Relaxed structures: R-3 Mo3Te4(10-11) on Pmc21 AlGaN2(010) [wurtzite (10-10)]

2 cells of Mo3Te4(10-11) on 6 of AlGaN2(010), with [10-1-2] along [100]; the film is strained by −1.0% and −4.2% in the plane and +1.2% along its normal. The learned potential PET-MAD placed the film on the substrate, for up to three pairs of terminations. DFT then relaxed up to 6 Å on each side of the interface, with the rest of the substrate held and the rest of the film rigid, and the same atoms of each slab alone.

The strained slab of R-3 Mo3Te4(10-11) alone (24 Mo and 32 Te atoms), relaxed in r2SCAN+rVV10:
56
Lattice="9.4244 0 0 0 10.1755 0 0 0 25.92" pbc="T T F"
Te 7.714 1.603 6.665
Te 3.002 6.69 6.665
Te 4.329 3.459 7.326
Te 9.042 8.547 7.326
Mo 6.95 3.994 7.591
Te 0.154 4.709 7.603
Mo 2.238 9.082 7.591
Te 4.867 9.797 7.603
Te 1.702 1.456 8.287
Te 6.414 6.544 8.287
Mo 6.007 1.881 8.863
Mo 1.295 6.968 8.863
Mo 8.626 2.488 9.096
Mo 3.913 7.575 9.096
Mo 5.379 4.327 9.699
Mo 0.667 9.415 9.699
Mo 7.988 4.957 9.911
Mo 3.276 10.045 9.911
Te 7.589 0.274 10.379
Te 2.877 5.362 10.379
Te 4.429 2.125 11.13
Te 9.141 7.213 11.13
Mo 7.06 2.827 11.267
Mo 2.348 7.915 11.267
Te 0.286 3.427 11.415
Te 4.998 8.515 11.415
Te 1.551 0.233 12.1
Te 6.263 5.321 12.1
Te 7.372 1.635 13.809
Te 2.659 6.722 13.809
Te 3.905 3.482 14.471
Te 8.618 8.57 14.471
Mo 6.538 4.132 14.661
Mo 1.826 9.22 14.661
Te 9.161 4.807 14.756
Te 4.449 9.895 14.756
Te 1.341 1.569 15.613
Te 6.053 6.657 15.613
Mo 5.613 1.973 15.964
Mo 0.9 7.061 15.964
Mo 8.262 2.615 16.199
Mo 3.55 7.702 16.199
Mo 5.003 4.385 16.822
Mo 0.29 9.472 16.822
Mo 7.603 5.009 17.093
Mo 2.891 10.097 17.093
Te 7.204 0.314 17.475
Te 2.492 5.401 17.475
Te 4.062 2.177 18.344
Mo 6.71 2.852 18.289
Te 8.774 7.264 18.344
Mo 1.998 7.939 18.289
Te 9.318 3.442 18.609
Te 4.606 8.53 18.609
Te 1.177 0.145 19.282
Te 5.889 5.233 19.282
